Relaxed structures from a DFT study of interstitial H in amorphous In2O3

They can include metastable forms and reference structures, such as a clean host or a free molecule. Learned potentials proposed many of the starting structures, and made any amorphous part.

A periodic cell (HIn72O108, charge -1), relaxed in HSE06:
181
Lattice="13.4364 0 0 0 13.4364 0 0 0 13.4364" pbc="T T T"
O 8.281 11.78 0.017
O 1.832 3.813 0.078
O 12.611 12.108 0.093
O 12.475 1.839 0.214
In 7.289 9.702 0.329
O 10.989 4.107 0.378
O 6.327 7.673 0.405
O 2.8 11.497 0.397
In 2.283 9.295 0.549
O 0.22 9.55 0.616
O 11.034 7.246 0.686
In 7.245 3.602 0.815
O 1.799 7.221 0.758
In 13.29 3.738 0.892
O 10.224 0.479 1.107
O 8.091 5.539 1.108
O 5.624 10.754 1.232
In 13.149 7.337 1.393
In 3.733 3.838 1.534
In 2.71 13.159 1.615
O 6.895 0.418 1.75
O 10.689 10.807 1.662
H 8.779 3.056 1.838
In 10.316 5.546 1.79
O 4.495 5.807 1.822
In 10.047 8.798 1.91
O 5.728 3.201 2.094
In 12.83 10.838 2.06
In 12.275 0.962 2.227
In 6.462 6.482 2.221
O 8.129 10.002 2.22
O 0.932 0.387 2.299
O 3.298 1.851 2.291
O 3.135 8.883 2.43
In 7.085 11.9 2.439
In 8.843 1.324 2.498
O 1.982 4.69 2.694
O 13.289 2.914 2.794
O 12.396 5.854 2.8
O 12.051 8.79 2.756
In 2.837 6.596 2.853
O 8.888 7.446 3.007
In 4.895 9.74 2.959
O 4.279 12.875 3.021
In 5.346 1.406 3.155
O 12.129 12.523 3.187
O 10.713 1.656 3.432
O 1.007 7.609 3.41
O 9.788 4.67 3.502
In 1.639 1.933 3.59
O 5.935 8.043 3.606
In 10.276 11.77 3.644
O 8.602 12.889 3.642
O 0.763 11.016 3.71
O 7.622 2.094 4.072
In 0.272 4.657 4.055
O 6.898 5.545 4.12
In 7.817 9.085 4.13
O 6.34 10.83 4.091
In 1.814 9.353 4.176
In 12.453 7.513 4.394
O 9.746 9.92 4.421
In 8.964 6.137 4.749
In 10.357 3.146 4.764
O 3.705 10.188 4.764
O 4.778 2.748 4.888
O 3.637 6.141 4.853
O 5.98 0.218 5.009
O 0.541 0.878 5.049
In 4.669 12.046 4.997
In 6.803 3.686 5.133
In 13.304 12.389 5.106
O 1.667 3.376 5.223
In 7.967 0.509 5.449
In 5.641 6.72 5.425
O 10.799 6.843 5.502
O 0.075 6.093 5.593
O 12.144 3.798 5.663
O 11.208 12.021 5.661
O 7.829 7.743 5.762
O 12.843 9.128 5.814
O 8.816 4.242 5.948
In 3.528 4.281 5.974
In 11.019 9.935 6.043
O 9.698 1.551 6.104
O 2.02 8.661 6.16
O 3.548 13.313 6.303
In 0.014 2.319 6.433
In 5.011 1.347 6.529
O 5.615 4.851 6.533
In 3.949 9.401 6.784
In 1.446 6.768 6.949
O 6.891 2.325 7.018
In 11.657 5.595 7.028
O 5.209 11.091 6.962
O 8.402 12.614 6.967
O 4.987 7.715 7.125
O 0.268 11.772 7.109
In 10.481 13.329 7.231
O 12.298 0.926 7.492
In 0.697 9.793 7.492
In 8.983 2.873 7.618
O 9.8 9.857 7.61
O 4.069 2.778 7.718
O 2.686 5.358 7.737
In 8.787 8.076 7.664
In 7.002 11.513 8.039
In 3.616 12.31 8.12
O 0.843 2.923 8.206
O 10.423 6.829 8.231
O 2.732 10.438 8.23
O 10.696 4.027 8.347
O 13.271 6.065 8.345
In 5.952 3.853 8.385
O 7.723 6.486 8.421
O 7.013 9.347 8.572
O 5.497 13.165 8.628
O 1.745 8.035 8.723
In 13.235 13.044 8.846
O 1.969 0.029 8.912
O 9.791 1.301 8.881
O 12.655 9.415 8.938
In 2.583 2.106 8.987
In 6.008 7.4 8.97
O 11.092 12.244 9.039
O 8.009 3.891 9.206
In 9.34 5.56 9.416
In 0.646 4.501 9.537
In 10.811 10.222 9.451
O 5.107 5.407 9.557
In 3.179 6.298 9.584
In 11.417 2.524 9.723
O 8.226 11.532 9.799
In 0.012 7.708 9.922
O 4.26 8.091 10.009
O 9.485 8.804 10.21
In 2.788 9.561 10.234
In 9.415 13.183 10.22
O 12.867 1.167 10.309
O 5.85 2.754 10.294
In 5.564 0.636 10.48
O 2.415 3.624 10.462
In 7.641 9.623 10.546
O 3.546 1.151 10.674
O 12.508 4.043 10.749
O 1.395 6.16 10.694
O 3.641 11.447 10.699
O 0.337 12.119 10.858
O 7.643 0.688 10.952
O 6.839 7.508 11.048
In 2.274 12.919 11.029
In 7.924 2.853 11.059
O 10.012 2.977 11.269
O 1.048 9.179 11.268
O 12.111 7.206 11.367
In 5.055 4.383 11.473
O 9.61 6.038 11.481
O 11.158 10.306 11.779
O 10.605 0.085 11.904
O 3.867 6.058 11.982
In 10.493 8.247 11.973
O 6.241 10.025 11.982
In 11.553 5.281 12.082
In 5.046 7.83 12.123
In 13.195 10.529 12.139
In 12.957 0.333 12.21
In 2.654 2.411 12.201
O 7.005 4.53 12.264
O 5.394 13.137 12.387
O 3.643 9.273 12.476
In 7.882 6.523 12.646
O 1.659 0.64 12.662
In 1.849 5.792 12.701
In 4.61 11.222 12.694
O 4.404 3.167 13.013
In 7.293 0.124 13.069
O 8.12 2.075 13.11
In 10.359 2.079 13.111
O 8.887 8.485 13.229
O 13.244 5.591 13.393
In 10.399 12.024 13.403

A periodic cell (HIn72O108, charge -1), relaxed in r2SCAN:
181
Lattice="13.4364 0 0 0 13.4364 0 0 0 13.4364" pbc="T T T"
O 12.62 12.014 0.109
O 11.102 4.082 0.25
O 1.979 3.788 0.258
O 12.377 1.698 0.416
O 8.459 2.168 0.446
O 11.2 7.131 0.43
In 2.271 9.061 0.434
In 7.341 9.669 0.397
O 6.335 7.706 0.479
O 0.27 9.476 0.594
In 6.915 3.6 0.674
O 1.84 7.044 0.801
In 13.298 3.788 0.994
O 8.017 5.407 1.095
O 9.392 13.058 1.089
O 5.523 10.681 1.235
In 13.184 7.206 1.326
O 10.691 10.404 1.332
In 2.761 13.234 1.481
O 6.676 0.481 1.68
In 3.731 3.897 1.681
In 10.422 5.374 1.714
In 10.089 8.439 1.866
O 4.48 5.878 1.963
In 12.74 10.743 2.018
O 8.015 10.477 2.205
O 3.338 1.797 2.323
O 5.727 3.321 2.295
In 6.483 6.571 2.281
In 12.434 0.893 2.446
In 8.689 1.224 2.397
O 12.623 5.409 2.447
O 2.974 8.971 2.404
O 1.042 0.177 2.5
In 6.591 12.072 2.615
O 12.12 8.666 2.689
O 0.005 2.774 2.83
O 2.106 4.612 2.946
H 10.527 6.834 2.881
O 8.351 7.662 2.886
In 9.806 11.65 2.863
O 10.607 1.814 2.982
In 2.814 6.586 3.003
In 4.748 9.737 3.005
O 11.812 12.403 3.044
O 4.341 12.752 2.996
In 5.33 1.457 3.241
O 9.568 4.566 3.366
O 0.958 7.55 3.435
In 1.717 1.823 3.717
O 5.699 8.056 3.746
O 0.595 11.018 3.709
O 8.393 12.905 3.686
O 7.603 2.117 3.99
In 0.273 4.559 4.109
In 7.685 9.247 4.121
In 1.698 9.384 4.135
O 6.829 5.616 4.186
O 9.716 9.947 4.173
O 6.173 10.801 4.232
In 12.431 7.616 4.466
In 10.321 3.127 4.621
In 8.903 6.199 4.613
O 3.553 10.228 4.812
O 5.936 0.203 5.047
O 0.193 0.91 4.964
O 4.74 2.712 4.968
In 6.782 3.717 5.088
O 3.396 6.222 5.149
In 4.525 12.072 5.111
In 13.142 12.361 5.078
O 1.66 3.24 5.349
In 7.978 0.545 5.441
O 10.78 6.738 5.383
In 5.581 6.779 5.524
O 12.137 3.744 5.568
O 0.038 6.092 5.556
O 7.866 7.876 5.735
O 11.162 12.241 5.74
O 12.668 9.302 5.775
In 10.826 10.221 5.85
O 8.803 4.298 5.864
O 9.761 1.597 6.025
In 3.5 4.186 6.082
O 1.866 8.709 6.138
O 3.465 13.358 6.417
In 13.432 2.305 6.51
O 5.568 4.865 6.516
In 5.064 1.29 6.681
In 1.592 6.723 6.809
In 3.83 9.401 6.826
O 6.952 2.351 6.951
In 11.669 5.643 6.996
O 8.397 12.656 6.962
O 5.102 11.115 7.061
O 4.968 7.776 7.245
O 0.224 11.943 7.15
In 10.463 13.402 7.316
In 0.605 9.922 7.393
In 9.033 2.974 7.521
In 8.807 8.223 7.638
O 9.856 9.989 7.598
O 12.224 1.142 7.777
O 4.115 2.778 7.805
O 2.596 5.217 7.831
In 6.952 11.593 7.999
O 13.344 6.112 8.245
O 10.482 6.981 8.178
O 2.599 10.478 8.211
O 0.964 2.798 8.292
In 5.994 3.897 8.347
O 10.726 4.114 8.279
O 7.753 6.591 8.329
In 3.598 12.323 8.292
O 5.494 13.351 8.597
O 1.966 7.957 8.685
O 7.111 9.515 8.711
O 9.705 1.393 8.88
O 12.822 9.466 8.989
In 13.305 13.11 8.979
O 2.02 0.054 9.139
O 8.048 4.017 9.099
In 6.146 7.563 9.092
In 2.727 2.054 9.18
O 11.085 12.3 9.162
In 0.825 4.535 9.391
In 9.377 5.698 9.35
In 10.946 10.205 9.412
O 5.162 5.447 9.515
In 3.286 6.399 9.504
In 11.533 2.526 9.592
In 0.148 7.665 9.837
O 7.96 11.976 9.806
O 4.369 8.162 10.066
O 5.936 2.725 10.22
O 9.465 8.951 10.237
In 2.837 9.574 10.188
In 9.465 13.321 10.303
O 12.862 1.151 10.464
In 5.77 0.597 10.569
O 2.676 3.62 10.626
O 12.619 4.055 10.558
O 1.507 6.12 10.633
O 3.771 11.462 10.555
In 7.806 10.098 10.706
O 3.712 1.059 10.93
In 8.033 2.996 10.917
O 0.455 12.12 10.979
O 12.11 7.198 11.144
O 6.875 7.288 11.107
O 10.092 2.994 11.221
O 7.826 0.93 11.313
O 1.168 9.066 11.302
In 5.038 4.36 11.368
O 9.653 6.027 11.437
In 2.407 12.842 11.361
O 11.303 10.241 11.676
In 11.659 5.277 11.928
In 10.513 8.19 11.94
O 3.953 6.049 12.027
O 6.231 9.828 11.997
O 10.623 0.146 12.051
In 5.133 7.833 12.147
In 13.319 10.459 12.13
O 7.062 4.424 12.161
In 12.993 0.311 12.341
In 2.848 2.404 12.378
O 5.744 12.969 12.386
O 3.673 9.284 12.477
In 1.958 5.68 12.636
O 8.427 11.316 12.586
In 7.931 6.457 12.684
In 4.732 11.167 12.652
O 1.664 0.761 12.867
In 10.428 2.135 13.09
O 4.664 3.235 13.147
In 10.455 11.709 13.123
O 13.368 5.477 13.176
In 7.648 13.324 13.199
O 8.938 8.363 13.332
O 2.852 11.804 13.417

A periodic cell (HIn72O108, charge -1), relaxed in HSE06:
181
Lattice="13.4364 0 0 0 13.4364 0 0 0 13.4364" pbc="T T T"
O 12.597 12.034 0.091
O 1.939 3.797 0.248
O 11.088 4.095 0.235
O 12.35 1.7 0.406
O 11.21 7.151 0.413
In 7.338 9.662 0.403
O 8.512 2.171 0.495
O 6.333 7.712 0.499
In 2.274 9.014 0.478
O 0.317 9.552 0.597
In 7.033 3.624 0.735
O 1.793 7.034 0.798
In 13.291 3.779 0.979
O 8.045 5.448 1.104
O 9.379 13.023 1.094
O 5.529 10.681 1.247
In 13.166 7.173 1.333
O 10.705 10.387 1.343
In 3.735 3.892 1.627
In 2.844 13.236 1.563
O 6.701 0.453 1.676
In 10.432 5.359 1.719
In 10.102 8.421 1.848
O 4.481 5.871 1.974
In 12.745 10.738 2.025
O 5.724 3.299 2.216
O 8.023 10.458 2.205
In 6.479 6.584 2.299
In 12.444 0.878 2.416
In 8.713 1.187 2.408
O 3.37 1.798 2.354
O 12.638 5.384 2.436
O 2.999 8.977 2.422
O 1.072 0.193 2.47
In 6.611 12.057 2.612
O 12.143 8.632 2.679
O 13.435 2.761 2.812
O 2.113 4.588 2.93
H 10.545 6.814 2.856
O 8.381 7.659 2.897
In 9.816 11.632 2.861
O 10.618 1.771 3.014
In 2.827 6.541 3.044
In 4.774 9.729 3.019
O 11.822 12.398 3.025
O 4.384 12.755 3.032
In 5.377 1.478 3.249
O 9.584 4.542 3.362
O 0.998 7.548 3.459
In 1.716 1.841 3.694
O 0.576 10.99 3.738
O 8.408 12.888 3.69
O 5.732 8.059 3.758
O 7.577 2.105 3.973
In 0.281 4.544 4.1
In 7.714 9.238 4.125
In 1.727 9.383 4.142
O 6.843 5.608 4.19
O 9.72 9.97 4.199
O 6.197 10.792 4.229
In 12.458 7.611 4.474
In 10.334 3.112 4.62
In 8.92 6.183 4.598
O 3.575 10.234 4.82
O 0.258 0.887 4.971
O 4.776 2.729 4.971
O 5.95 0.212 5.07
In 6.798 3.715 5.118
O 3.465 6.2 5.118
In 4.569 12.066 5.133
In 13.16 12.361 5.098
O 1.675 3.243 5.326
O 10.81 6.687 5.348
In 7.983 0.527 5.432
O 12.148 3.72 5.544
O 0.053 6.075 5.547
In 5.594 6.769 5.534
O 7.899 7.863 5.731
O 12.657 9.269 5.797
O 11.189 12.229 5.753
O 8.806 4.28 5.853
In 10.84 10.22 5.864
O 9.736 1.595 6.021
In 3.51 4.2 6.072
O 1.879 8.704 6.144
O 3.507 13.346 6.433
In 0 2.294 6.486
O 5.582 4.868 6.535
In 5.067 1.305 6.677
In 1.543 6.732 6.843
In 3.845 9.411 6.823
O 6.939 2.367 6.975
In 11.656 5.632 6.993
O 8.394 12.658 6.965
O 5.121 11.117 7.072
O 4.999 7.806 7.236
O 0.234 11.915 7.154
In 10.46 13.402 7.306
In 0.612 9.907 7.401
In 9.013 2.971 7.517
In 8.788 8.22 7.636
O 9.866 9.954 7.597
O 12.227 1.119 7.735
O 4.104 2.775 7.797
O 2.609 5.252 7.795
In 6.949 11.622 8.028
O 10.435 6.946 8.143
O 0.939 2.825 8.25
O 13.325 6.097 8.247
O 2.62 10.472 8.207
O 10.708 4.103 8.255
In 3.604 12.325 8.303
In 5.965 3.904 8.368
O 7.726 6.641 8.392
O 5.497 13.338 8.635
O 1.932 7.956 8.686
O 7.095 9.547 8.757
O 9.706 1.395 8.863
O 12.799 9.446 8.966
In 13.294 13.109 8.961
O 2.008 0.059 9.109
In 2.687 2.054 9.136
O 8.037 4.025 9.096
In 6.12 7.611 9.128
O 11.072 12.295 9.146
In 9.352 5.7 9.347
In 0.789 4.521 9.412
In 10.941 10.212 9.409
O 5.115 5.43 9.541
In 3.26 6.393 9.498
In 11.502 2.534 9.571
In 0.137 7.673 9.847
O 8.002 11.991 9.804
O 4.325 8.155 10.086
O 5.933 2.76 10.243
In 2.82 9.587 10.185
O 9.46 8.99 10.265
In 9.475 13.349 10.3
O 12.773 1.125 10.427
O 12.566 4.062 10.543
In 5.749 0.637 10.587
O 2.521 3.598 10.561
O 1.494 6.125 10.63
O 3.734 11.461 10.571
In 7.813 10.149 10.727
O 3.699 1.087 10.893
In 8.019 3.002 10.911
O 0.458 12.13 10.966
O 6.782 7.199 11.146
O 12.079 7.193 11.116
O 10.065 2.976 11.21
O 7.819 0.948 11.323
O 1.151 9.089 11.28
In 5.09 4.419 11.42
O 9.633 6.029 11.425
In 2.402 12.879 11.359
O 11.322 10.238 11.685
In 11.642 5.29 11.922
In 10.518 8.209 11.936
O 6.234 9.817 12.003
O 10.585 0.14 12.061
O 3.927 6.056 12.065
In 13.331 10.489 12.133
O 7.084 4.394 12.217
In 5.098 7.841 12.183
In 12.968 0.32 12.309
In 2.777 2.443 12.309
O 5.782 12.947 12.353
O 3.662 9.309 12.533
In 1.929 5.679 12.632
O 8.432 11.302 12.6
O 1.573 0.832 12.734
In 7.933 6.476 12.688
In 4.739 11.179 12.652
In 10.43 2.145 13.068
O 4.562 3.254 13.089
In 10.459 11.7 13.131
O 13.344 5.468 13.162
In 7.66 13.309 13.19
O 8.936 8.36 13.321
O 2.936 11.972 13.401

A periodic cell (HIn72O108, charge -1), relaxed in r2SCAN:
181
Lattice="13.4364 0 0 0 13.4364 0 0 0 13.4364" pbc="T T T"
O 12.627 11.945 0.1
O 2.059 3.872 0.168
O 11.49 3.996 0.244
O 12.338 1.485 0.422
O 8.467 2.109 0.377
O 8.944 4.928 0.446
In 2.252 9.254 0.35
In 7.365 9.791 0.365
In 6.905 3.593 0.593
O 6.449 5.63 0.61
O 11.116 7.124 0.626
O 0.182 9.433 0.63
O 1.968 7.208 0.907
O 5.852 8.325 1.061
O 5.661 11.029 1.064
O 9.298 12.986 1.094
In 0.137 3.993 1.166
O 10.666 10.415 1.331
In 13.196 7.366 1.375
In 2.661 13.175 1.394
In 3.779 3.902 1.641
O 6.654 0.537 1.689
In 10.653 5.301 1.693
In 9.987 8.502 1.878
In 12.692 10.756 2.032
O 3.205 1.883 2.245
O 8.039 10.384 2.249
In 8.661 1.232 2.347
O 5.761 3.244 2.307
O 4.304 5.811 2.318
O 2.908 9.611 2.276
In 12.372 0.89 2.432
In 6.296 6.631 2.362
O 0.992 0.129 2.503
O 12.597 5.582 2.59
In 4.905 9.605 2.574
In 6.647 12.126 2.622
O 13.34 2.76 2.847
O 1.779 4.586 2.759
O 11.949 8.62 2.783
O 10.566 1.897 2.883
O 8.463 7.54 2.946
In 9.777 11.637 2.899
O 4.219 12.855 2.932
O 11.748 12.418 3.05
In 5.145 1.412 3.143
In 2.565 6.478 3.085
O 9.672 4.797 3.361
O 0.953 7.735 3.421
In 1.643 1.794 3.692
O 8.393 12.941 3.687
O 0.421 10.959 3.79
O 5.662 8.085 3.872
O 7.933 2.28 4.043
In 1.801 9.52 4.094
O 6.074 10.755 4.056
In 0.121 4.505 4.208
O 6.792 5.633 4.208
In 7.641 9.197 4.167
O 9.634 9.977 4.244
In 10.146 3.147 4.541
In 12.493 7.673 4.554
In 8.879 6.235 4.729
O 5.955 0.22 4.905
O 4.692 2.691 4.921
O 3.546 10.235 4.871
O 0.134 0.909 4.971
In 6.706 3.696 5.01
In 4.521 12.041 4.978
In 13.072 12.37 5.109
O 3.22 6.111 5.206
O 1.6 3.224 5.324
In 7.983 0.613 5.428
O 10.819 6.743 5.362
In 5.361 6.677 5.45
O 12.035 3.736 5.583
O 0.079 6.101 5.592
O 7.935 7.903 5.841
O 11.105 12.245 5.763
O 8.765 4.344 5.862
O 12.582 9.29 5.92
In 10.761 10.226 5.899
O 9.805 1.608 6.049
In 3.412 4.095 6.149
O 1.808 8.698 6.151
O 3.466 13.327 6.314
In 13.342 2.288 6.516
O 5.499 4.826 6.499
In 5.054 1.25 6.599
In 3.785 9.435 6.786
O 6.939 2.324 6.862
In 1.629 6.729 6.887
O 8.377 12.687 6.926
In 11.697 5.656 6.988
O 5.106 11.117 6.994
O 4.866 7.754 7.153
O 0.192 11.949 7.169
In 10.425 13.406 7.344
In 0.582 9.932 7.415
In 9.067 2.991 7.478
O 9.854 10.027 7.685
O 12.18 1.136 7.824
O 4.083 2.717 7.753
In 8.836 8.245 7.762
O 2.598 5.199 7.929
In 6.918 11.624 7.934
O 0.942 2.797 8.25
O 10.481 6.945 8.169
O 2.591 10.458 8.229
In 3.572 12.31 8.197
In 5.971 3.852 8.31
O 10.764 4.105 8.295
O 13.36 6.157 8.29
O 5.457 13.349 8.513
O 7.793 6.751 8.746
O 7.065 9.555 8.678
O 2.061 7.928 8.808
O 9.659 1.437 8.941
In 6.027 7.655 8.887
O 8.052 4.028 9.001
In 13.288 13.102 8.992
O 2.009 0.011 9.098
In 2.696 2.013 9.143
O 12.882 9.484 9.094
O 11.079 12.3 9.18
In 0.875 4.533 9.388
In 9.467 5.625 9.379
O 5.236 5.442 9.516
In 10.979 10.198 9.461
In 11.557 2.532 9.639
In 3.326 6.329 9.662
O 7.916 12.025 9.735
In 0.193 7.668 9.915
O 5.931 2.663 10.111
O 4.498 8.094 10.162
O 9.433 8.944 10.232
In 2.923 9.508 10.21
In 9.463 13.291 10.31
In 5.752 0.566 10.491
O 12.915 1.166 10.482
O 3.807 11.428 10.521
O 2.676 3.594 10.554
O 12.659 4.096 10.557
In 7.821 10.183 10.646
In 8.107 2.868 10.746
O 1.484 6.106 10.721
O 3.687 1.032 10.886
O 0.437 12.1 10.973
O 7.811 0.88 11.269
O 10.131 3.027 11.266
O 12.161 7.306 11.305
In 2.413 12.796 11.32
In 5.131 4.31 11.355
O 9.729 6.047 11.429
O 1.248 9.091 11.412
O 11.243 10.215 11.697
O 6.305 9.673 11.928
O 10.627 0.12 12.03
O 7.172 4.267 11.962
In 11.826 5.321 11.979
O 3.99 6.017 11.982
In 10.41 8.154 11.966
In 13.267 10.417 12.114
In 13.017 0.257 12.338
In 2.855 2.406 12.325
O 5.732 12.95 12.29
In 5.262 7.733 12.371
O 3.767 9.207 12.459
In 4.761 11.126 12.545
O 8.42 11.334 12.52
In 7.832 6.327 12.572
In 2.029 5.854 12.731
O 1.727 0.727 12.887
In 10.502 2.117 13.113
O 4.696 3.182 13.112
H 9.395 4.49 13.147
In 10.44 11.733 13.134
In 7.589 13.357 13.183
O 0.017 5.71 13.33
O 2.794 11.691 13.327
O 8.803 8.289 13.355

A periodic cell (HIn72O108, charge -1), relaxed in HSE06:
181
Lattice="13.4364 0 0 0 13.4364 0 0 0 13.4364" pbc="T T T"
O 12.621 11.931 0.091
O 2.037 3.892 0.169
O 11.519 3.989 0.233
O 12.276 1.424 0.42
O 8.515 2.105 0.42
O 8.989 4.949 0.401
In 2.276 9.206 0.391
In 7.369 9.775 0.36
In 7.033 3.612 0.647
O 11.128 7.114 0.639
O 0.221 9.446 0.647
O 6.52 5.596 0.681
O 1.948 7.189 0.918
O 5.871 8.312 1.068
O 5.677 11.018 1.061
O 9.288 12.955 1.096
In 0.153 4.041 1.193
O 10.679 10.406 1.341
In 13.194 7.37 1.386
In 2.684 13.219 1.413
In 3.82 3.877 1.567
O 6.682 0.503 1.688
In 10.666 5.286 1.679
In 10.005 8.489 1.858
In 12.697 10.758 2.034
O 5.767 3.194 2.23
O 8.041 10.368 2.247
O 3.217 1.9 2.256
O 4.274 5.775 2.293
O 2.946 9.586 2.299
In 12.366 0.884 2.424
In 8.673 1.193 2.362
In 6.254 6.614 2.379
O 1.001 0.168 2.481
O 12.593 5.585 2.591
In 4.941 9.587 2.55
In 6.66 12.105 2.616
O 13.31 2.764 2.832
O 1.735 4.576 2.778
O 11.963 8.607 2.786
O 10.559 1.849 2.939
In 9.782 11.623 2.892
O 4.233 12.888 2.949
O 8.506 7.547 2.96
O 11.752 12.41 3.04
In 2.555 6.432 3.105
In 5.17 1.417 3.15
O 9.685 4.776 3.343
O 0.981 7.732 3.443
In 1.626 1.835 3.662
O 8.396 12.915 3.693
O 0.429 10.961 3.787
O 5.666 8.069 3.875
O 7.905 2.261 4.042
O 6.063 10.737 4.037
In 1.81 9.524 4.097
In 0.098 4.504 4.219
O 6.788 5.622 4.22
In 7.662 9.185 4.154
O 9.623 10.014 4.272
In 10.141 3.138 4.544
In 12.5 7.671 4.561
In 8.895 6.225 4.705
O 5.964 0.223 4.925
O 4.728 2.702 4.923
O 3.498 10.295 4.918
O 0.179 0.896 4.975
In 4.538 12.052 4.983
In 6.725 3.696 5.053
In 13.096 12.37 5.117
O 3.245 6.094 5.196
O 1.608 3.228 5.309
O 10.84 6.7 5.345
In 7.989 0.596 5.42
In 5.362 6.667 5.46
O 12.036 3.718 5.577
O 0.082 6.1 5.594
O 8.768 4.332 5.849
O 7.969 7.898 5.82
O 11.139 12.251 5.782
O 12.581 9.292 5.907
In 10.774 10.244 5.902
O 9.778 1.613 6.058
In 3.414 4.098 6.148
O 1.814 8.691 6.165
O 3.505 13.33 6.337
In 13.343 2.276 6.498
O 5.496 4.829 6.521
In 5.062 1.265 6.599
In 3.789 9.456 6.787
O 6.926 2.343 6.894
In 1.61 6.731 6.9
O 8.374 12.696 6.934
In 11.684 5.651 6.997
O 5.122 11.128 7.005
O 4.896 7.794 7.13
O 0.204 11.933 7.171
In 10.427 13.415 7.34
In 0.584 9.925 7.411
In 9.05 2.993 7.484
In 8.828 8.24 7.742
O 9.885 9.985 7.679
O 12.186 1.127 7.806
O 4.069 2.713 7.75
O 2.596 5.219 7.918
In 6.916 11.651 7.959
O 10.437 6.917 8.147
O 0.923 2.817 8.213
O 2.606 10.459 8.232
In 3.577 12.315 8.205
In 5.944 3.857 8.334
O 10.739 4.103 8.288
O 13.346 6.153 8.288
O 5.457 13.339 8.559
O 7.766 6.781 8.748
O 7.067 9.577 8.69
O 2.047 7.924 8.82
O 9.668 1.433 8.93
In 6.018 7.704 8.883
O 8.04 4.029 9.013
In 13.277 13.102 8.986
O 1.997 0.012 9.081
In 2.658 2.008 9.111
O 12.869 9.461 9.065
O 11.08 12.293 9.165
In 0.849 4.529 9.384
In 9.432 5.633 9.379
O 5.205 5.428 9.543
In 10.984 10.203 9.459
In 11.535 2.535 9.629
In 3.309 6.327 9.669
O 7.972 12.009 9.728
In 0.188 7.67 9.918
O 5.923 2.688 10.135
O 4.474 8.105 10.142
O 9.439 8.971 10.242
In 2.905 9.518 10.21
In 9.469 13.305 10.304
In 5.72 0.606 10.519
O 12.855 1.145 10.472
O 2.542 3.562 10.511
O 12.624 4.103 10.536
O 3.768 11.425 10.549
O 1.471 6.104 10.719
In 7.826 10.192 10.654
In 8.09 2.87 10.754
O 3.659 1.049 10.867
O 0.442 12.107 10.984
O 7.804 0.886 11.274
O 10.11 2.999 11.259
O 12.145 7.293 11.284
In 2.407 12.817 11.334
In 5.172 4.356 11.404
O 9.718 6.043 11.417
O 1.236 9.1 11.397
O 11.268 10.199 11.698
In 10.403 8.146 11.945
O 6.299 9.719 11.925
O 10.596 0.092 12.03
O 7.182 4.237 12.011
In 11.838 5.324 11.976
O 3.966 6.031 11.98
In 13.28 10.423 12.127
In 13.002 0.248 12.329
In 2.787 2.439 12.276
In 5.284 7.754 12.316
O 5.749 12.948 12.279
O 3.768 9.215 12.487
O 8.428 11.319 12.532
In 7.786 6.358 12.565
In 4.757 11.142 12.555
In 2.017 5.86 12.726
O 1.682 0.765 12.846
In 10.502 2.12 13.095
O 4.613 3.188 13.054
H 9.429 4.561 13.073
In 10.442 11.714 13.135
In 7.6 13.332 13.175
O 0.011 5.731 13.329
O 2.843 11.783 13.342
O 8.835 8.308 13.357
